Relaxed point defects in Ga2GeMgP4 (I-4)

Each is one defect in a periodic cell, named by the atoms that it adds and removes. Nearby atoms may have rearranged, and its site needn't be the most stable one. Unless it was free, the lattice is the bulk crystal's, which may come from another functional.

Ga in place of one Ge atom (Ga25Ge11Mg12P48, charge -1), relaxed in r2SCAN:
96
Lattice="-8.2797 -8.2797 -5.5482 8.2797 -8.2797 -5.5482 5.5198 -5.5198 11.0963" pbc="T T T"
P 1.337 -15.097 -9.733
Ga -0.034 -13.794 -8.306
P -1.321 -15.126 -6.898
P 1.308 -12.455 -6.892
Ga -2.761 -8.287 -5.552
Ga 2.75 -13.807 -5.518
Ge -0.001 -11.046 -5.547
Ge 5.529 -11.029 -5.537
Ga 2.757 -8.28 -5.547
Ga 8.276 -8.274 -5.53
P 4.101 -17.869 -4.202
P 1.429 -15.24 -4.198
P -1.42 -12.349 -4.201
P 4.111 -12.336 -4.204
P -4.106 -9.728 -4.204
P 1.416 -9.736 -4.2
P 6.942 -9.731 -4.185
P -1.42 -6.83 -4.201
P 4.103 -6.828 -4.207
Ga 2.756 -16.53 -2.788
Mg 0.015 -13.81 -2.788
Mg 5.518 -13.792 -2.773
Ga -2.76 -11.043 -2.776
Ga 2.763 -11.04 -2.767
Ga 8.306 -11.041 -2.759
Mg -5.534 -8.297 -2.761
Mg -0.004 -8.287 -2.778
Mg 5.529 -8.258 -2.76
Ga -2.765 -5.523 -2.767
Ga 2.761 -5.52 -2.776
P 1.453 -17.901 -1.363
P 9.598 -9.712 -1.353
P 1.448 -6.873 -1.358
P 4.074 -15.213 -1.345
P -4.061 -12.393 -1.346
P 1.442 -12.382 -1.344
P 6.965 -12.383 -1.346
P -1.455 -9.695 -1.346
P 4.072 -9.696 -1.348
P -4.077 -6.862 -1.347
P -1.453 -4.173 -1.349
P 4.056 -4.167 -1.347
Ge 2.757 -19.308 -0.005
Ga 5.52 -16.55 -0.002
Ge 2.754 -13.804 -0.001
Ge 8.279 -13.787 0.004
Ga -0.001 -11.039 0.004
Ga 5.523 -11.033 0.028
Ge -2.769 -8.279 0.001
Ge 2.766 -8.277 -0.002
Ga 8.279 -8.281 -0.001
Ga 0.003 -5.526 -0.009
Ga 5.526 -5.527 -0.027
Ge 2.751 -2.757 -0.001
P 4.178 -17.997 1.336
P 1.338 -15.115 1.345
P 4.162 -12.501 1.347
P 1.344 -9.583 1.35
P -1.347 -6.969 1.346
P 4.173 -6.968 1.346
P 1.337 -4.078 1.337
P 6.871 -15.106 1.351
P -1.348 -12.494 1.351
P 9.699 -12.484 1.35
P 6.845 -9.6 1.35
Mg 2.756 -16.563 2.773
Mg 8.274 -16.559 2.788
Ga 0.001 -13.801 2.776
Ga 5.518 -13.798 2.772
Ga 11.038 -13.792 2.776
Mg -2.766 -11.037 2.772
Mg 2.76 -11.039 2.775
Mg 8.256 -11.029 2.761
Ga 0.002 -8.274 2.777
Ga 5.518 -8.308 2.759
Mg 2.761 -5.518 2.77
P -1.319 -15.135 4.203
P 4.211 -15.147 4.196
P 9.734 -15.142 4.202
P 1.306 -12.452 4.203
P 6.827 -12.458 4.202
P 12.35 -12.452 4.205
P -1.31 -9.622 4.198
P 4.194 -9.617 4.212
P 1.309 -6.929 4.205
P 6.826 -6.945 4.187
Ge 5.513 -11.039 5.546
Ga 8.278 -8.286 5.534
Ge 5.527 -5.529 5.539
Ga 2.751 -2.752 5.519
Ge -0.008 -11.04 5.557
Ga 2.753 -8.278 5.56
P 1.408 -9.73 6.905
P 6.933 -9.732 6.892
P 4.106 -6.825 6.901
Mg 5.52 -8.28 8.323
